Relaxed structures: Ge/In0.125Al0.25Ga0.625As on GaAs(110)

Each layer is strained to the substrate's lattice, and an alloy is one quasirandom cell.

Bulk In0.125Al0.25Ga0.625As, strained in its (110) plane (4 Al, 16 As, 10 Ga and 2 In atoms), relaxed in r2SCAN+rVV10:
32
Lattice="7.9917 0 0 0 11.302 0 0 0 8.122" pbc="T T T"
As 5.992 4.313 0.921
As 2.001 4.232 1.016
Ga 0.015 5.681 1
Ga 3.982 5.682 0.999
As 2.087 9.775 1.008
As 5.911 9.797 1.015
In 0.013 11.299 0.994
Ga 3.987 11.273 0.993
As 3.902 1.315 3.041
As 0.001 7.057 3.046
As 0.098 1.408 3.148
Al 2.02 2.856 3.059
In 5.971 2.856 3.057
As 3.994 7.036 3.056
Al 2.012 8.457 3.065
Ga 5.978 8.453 3.062
As 2.015 4.254 5.075
Ga 0.018 5.684 5.092
Ga 3.983 5.686 5.09
As 1.993 9.859 5.091
As 5.995 9.877 5.078
Al 0.01 11.288 5.099
Ga 3.985 11.276 5.093
As 5.984 4.336 5.168
As 7.99 1.499 7.008
As 3.992 1.406 7.106
Al 2.014 2.863 7.093
Ga 5.97 2.859 7.091
As 0.012 7.081 7.107
As 3.982 7.059 7.095
Ga 2.011 8.462 7.093
Ga 5.977 8.457 7.091

A superlattice of the two layers (8 Al, 32 As, 20 Ga, 64 Ge and 4 In atoms), relaxed in r2SCAN:
128
Lattice="7.9917 0 0 0 11.302 0 0 0 32.2314" pbc="T T T"
Ge 1.999 4.259 0.932
Ge 5.995 9.923 0.948
Ge 3.998 0.034 1.004
Ge 7.989 0.034 1.032
Ge 5.991 4.266 0.976
Ge 0.003 5.673 1.007
Ge 3.991 5.676 1.017
Ge 1.996 9.934 0.963
Ge 3.993 1.509 2.97
Ge 7.991 1.513 2.982
Ge 1.997 2.927 2.981
Ge 5.991 2.921 3.005
Ge 3.994 7.155 2.972
Ge 7.989 7.154 2.966
Ge 1.997 8.569 2.987
Ge 5.991 8.569 2.982
Ge 3.992 0.085 4.969
Ge 7.99 0.086 4.97
Ge 1.996 4.324 4.988
Ge 5.99 4.327 4.997
Ge 3.993 5.739 4.972
Ge 7.99 5.739 4.971
Ge 1.995 9.972 4.989
Ge 5.992 9.974 4.986
Ge 3.993 1.5 6.973
Ge 7.989 1.503 6.965
Ge 1.996 2.916 6.989
Ge 5.99 2.916 6.988
Ge 3.992 7.151 6.971
Ge 7.99 7.151 6.975
Ge 1.995 8.564 6.989
Ge 5.99 8.564 6.989
Ge 3.992 0.087 8.976
Ge 7.99 0.088 8.955
Ge 1.996 4.326 8.993
Ge 5.99 4.33 8.982
Ge 3.992 5.744 8.973
Ge 7.99 5.742 8.979
Ge 1.993 9.978 8.986
Ge 5.993 9.978 8.99
Ge 7.988 1.494 10.947
Ge 3.995 1.497 10.978
Ge 1.994 2.907 10.993
Ge 5.993 2.908 10.97
Ge 3.993 7.167 10.965
Ge 7.99 7.152 10.984
Ge 1.992 8.574 10.994
Ge 5.995 8.572 11
Ge 3.997 5.748 12.946
Ge 3.998 0.103 12.992
Ge 7.987 0.106 12.953
Ge 2.007 4.341 12.984
Ge 5.983 4.338 12.95
Ge 7.989 5.741 12.985
Ge 1.997 9.998 12.994
Ge 5.992 9.983 13.014
Ge 7.99 1.53 14.925
Ge 5.971 2.89 14.912
Ge 2.011 8.486 14.925
Ge 3.997 1.442 15.041
Ge 2.019 2.888 14.957
Ge 0.008 7.099 15.019
Ge 3.985 7.071 14.988
Ge 5.978 8.479 14.965
As 5.996 4.278 16.923
Ga 0.024 5.663 16.986
Ga 3.975 5.661 16.976
As 2.085 9.721 17.027
Ga 3.983 11.244 16.982
In 0.017 11.272 16.966
As 2 4.189 17.051
As 5.912 9.755 17.056
In 5.973 2.762 19.039
As 3.902 1.225 19.065
Al 2.019 2.756 19.07
As 3.994 6.942 19.08
As 0.001 6.968 19.074
Al 2.013 8.359 19.072
Ga 5.977 8.357 19.077
As 0.1 1.313 19.17
As 2.016 4.168 21.075
Ga 0.018 5.594 21.108
Ga 3.985 5.596 21.111
As 1.995 9.775 21.087
As 5.996 9.795 21.08
Al 0.012 11.199 21.118
Ga 3.986 11.192 21.111
As 5.986 4.243 21.158
As 0.002 1.405 23.031
As 3.993 1.322 23.113
Al 2.014 2.772 23.087
Ga 5.975 2.769 23.085
As 0.014 6.996 23.114
As 3.985 6.976 23.109
Ga 2.012 8.378 23.088
Ga 5.981 8.374 23.088
As 5.996 4.221 25.039
As 2.002 4.143 25.124
Ga 0.018 5.59 25.118
Ga 3.984 5.588 25.126
As 2.087 9.691 25.125
As 5.913 9.715 25.128
Ga 3.988 11.187 25.114
In 0.015 11.219 25.151
As 3.903 1.236 27.154
Al 2.023 2.774 27.164
In 5.97 2.78 27.186
As 3.998 6.936 27.186
As 0.003 6.968 27.158
Al 2.018 8.357 27.167
Ga 5.979 8.358 27.159
As 0.1 1.335 27.312
As 2.012 4.167 29.174
Ga 0.019 5.597 29.202
Ga 3.987 5.601 29.238
As 1.996 9.755 29.181
As 5.998 9.783 29.155
Al 0.015 11.176 29.237
Ga 3.986 11.172 29.183
As 5.993 4.245 29.312
As 4.001 1.358 31.158
As 7.987 1.354 31.199
Al 1.997 2.781 31.192
As 0.009 7.038 31.195
As 3.989 7.049 31.214
Ga 5.996 8.462 31.225
Ga 5.994 2.797 31.271
Ga 1.997 8.466 31.259
